Relaxed surfaces of YTi4N4 (I4/m)

Miller indices refer to the conventional cell with roughly a = 7.0 Å, c = 4.2 Å. A slab's termination, or an adsorbate's site, needn't be the most stable one. Unless it was free, the lattice is the bulk crystal's, which may come from another functional.

A (310) slab (20 N, 20 Ti and 5 Y atoms), relaxed in r2SCAN:
45
Lattice="4.2126 0 0 2.1063 11.1179 0 0 0 24.565" pbc="T T F"
Y 4.213 2.211 7.536
N 4.213 4.596 7.821
N 4.213 8.824 7.78
N 2.106 10.957 7.8
Ti 2.106 8.811 7.905
Ti 2.106 4.75 7.981
N 2.106 6.709 7.968
Ti 4.213 10.81 7.998
Ti 4.213 6.727 8.137
Ti 4.213 4.373 9.894
N 2.106 0.094 10.001
Ti 4.213 0.187 9.968
N 4.213 2.229 9.953
N 2.106 4.444 9.955
Ti 2.106 2.25 10.133
Ti 2.106 6.522 10.195
N 4.213 6.543 10.164
Y 4.213 8.869 10.161
Ti 2.106 0 12.04
N 2.106 11.105 12.088
N 2.106 2.116 12.206
Ti 4.213 2.058 12.229
Y 2.106 4.447 12.283
Ti 4.213 6.837 12.336
N 2.106 6.778 12.359
Ti 2.106 8.895 12.525
N 4.213 8.908 12.477
Y 4.213 0.026 14.404
Ti 2.106 2.373 14.37
N 4.213 2.351 14.401
Ti 2.106 6.644 14.433
N 2.106 4.45 14.61
N 4.213 6.666 14.612
Ti 4.213 8.707 14.597
N 2.106 8.801 14.564
Ti 4.213 4.522 14.671
Ti 4.213 2.167 16.428
N 2.106 2.186 16.597
Ti 2.106 4.144 16.584
Ti 2.106 9.202 16.568
Ti 2.106 0.084 16.66
N 4.213 4.299 16.744
N 4.213 0.071 16.785
N 4.213 9.055 16.765
Y 4.213 6.684 17.029

A (310) slab with N2Ti4Y beyond the crystal's formula (38 N, 40 Ti and 10 Y atoms), relaxed in r2SCAN:
88
Lattice="8.4253 0 0 2.1063 11.1179 0 0 0 24.565" pbc="T T F"
Y 8.424 2.262 7.534
Y 4.215 2.231 7.56
N 4.18 8.803 7.721
N 8.457 8.801 7.722
N 4.22 4.572 7.827
N 8.418 4.565 7.828
Ti 2.106 8.612 7.845
N 6.318 10.927 7.807
N 2.106 6.661 7.93
Ti 6.317 8.751 7.919
Ti 2.113 4.701 7.998
Ti 6.312 4.726 7.997
N 6.319 6.684 7.953
Ti 4.347 10.784 8.007
Ti 8.291 10.785 8.002
Ti 4.226 6.682 8.126
Ti 8.411 6.679 8.125
Ti 4.216 4.357 9.912
Ti 8.422 4.354 9.916
N 2.097 0.089 10.005
N 6.329 0.088 9.994
Ti 4.214 0.166 10
N 4.213 2.222 9.984
N 8.427 2.233 9.963
N 2.107 4.427 9.962
N 6.318 4.442 9.968
Ti 8.424 0.208 10.053
Ti 2.101 2.235 10.138
Ti 6.325 2.243 10.131
Y 4.156 8.865 10.123
Y 8.482 8.863 10.126
Ti 2.107 6.51 10.177
N 4.213 6.535 10.16
Ti 6.318 6.529 10.186
N 8.424 6.536 10.157
Ti 8.417 11.114 12.038
Ti 4.22 11.104 12.059
N 6.32 11.107 12.119
N 10.53 11.116 12.112
N 2.11 2.112 12.223
Ti 4.21 2.059 12.241
N 6.316 2.114 12.219
Ti 8.428 2.066 12.254
Y 2.107 4.447 12.282
Y 6.318 4.447 12.284
N 2.11 6.78 12.346
Ti 4.215 6.835 12.324
N 6.315 6.783 12.342
Ti 8.423 6.828 12.311
N 4.212 8.905 12.446
Ti 2.114 8.899 12.527
Ti 6.311 8.908 12.506
N 8.427 8.896 12.453
Y 4.269 0.029 14.442
Y 8.368 0.031 14.439
Ti 2.107 2.365 14.379
N 4.212 2.359 14.405
Ti 6.319 2.385 14.388
N 8.427 2.358 14.408
Ti 2.101 6.652 14.434
Ti 6.324 6.66 14.427
Ti 8.426 8.686 14.512
N 2.107 4.453 14.597
N 6.318 4.467 14.603
Ti 8.428 4.541 14.649
N 4.213 6.672 14.581
N 8.424 6.662 14.602
Ti 4.211 8.728 14.565
N 2.096 8.807 14.571
N 6.328 8.806 14.56
Ti 4.21 4.537 14.653
Ti 4.199 2.213 16.439
Ti 8.439 2.216 16.44
Ti 2.108 0.144 16.646
N 2.106 2.211 16.612
N 6.319 2.233 16.635
Ti 2.113 4.168 16.568
Ti 6.312 4.194 16.567
Ti 2.241 9.227 16.563
Ti 6.185 9.228 16.558
Ti 6.319 0.283 16.72
N 4.205 4.322 16.738
N 8.433 4.329 16.737
N 4.246 0.092 16.844
N 8.394 0.093 16.843
N 4.213 9.085 16.758
Y 8.426 6.632 17.031
Y 4.211 6.663 17.005

A (310) slab with Y3 beyond the crystal's formula (20 N, 20 Ti and 8 Y atoms), relaxed in r2SCAN:
48
Lattice="4.2126 0 0 2.1063 11.1179 0 0 0 30.8651" pbc="T T F"
Y 4.213 1.875 9.166
Y 4.213 6.545 9.728
N 4.213 8.793 9.909
N 2.106 10.906 9.878
Ti 2.106 8.926 10.069
Ti 4.213 10.805 10.113
Y 2.106 2.329 11.852
Ti 4.213 8.736 12.015
N 2.106 8.849 12.049
N 4.213 6.628 12.106
Ti 2.106 10.939 12.132
N 4.213 11.017 12.111
N 2.106 4.592 12.169
Ti 4.213 4.639 12.255
Ti 2.106 6.647 12.312
Ti 2.106 0.219 14.216
Ti 2.106 4.374 14.207
N 4.213 4.435 14.22
N 4.213 0.122 14.296
N 2.106 2.243 14.332
N 2.106 6.556 14.348
Y 2.106 8.899 14.33
Ti 4.213 6.524 14.383
Ti 4.213 2.221 14.473
Ti 4.213 0.003 16.392
Y 4.213 4.443 16.535
Ti 2.106 6.817 16.482
N 4.213 6.785 16.517
N 4.213 11.099 16.533
Ti 2.106 2.005 16.649
N 4.213 2.101 16.569
N 2.106 8.906 16.645
Ti 4.213 8.968 16.658
Ti 4.213 6.694 18.553
Ti 2.106 8.702 18.611
Ti 4.213 2.403 18.733
N 4.213 8.75 18.697
N 2.106 2.324 18.754
N 4.213 4.493 18.816
N 2.106 6.713 18.759
Ti 2.106 4.606 18.85
Y 4.213 11.012 19.013
Ti 2.106 2.536 20.752
Ti 4.213 4.415 20.796
N 4.213 2.435 20.987
N 2.106 4.548 20.956
Y 2.106 6.796 21.137
Y 4.213 0.349 21.7
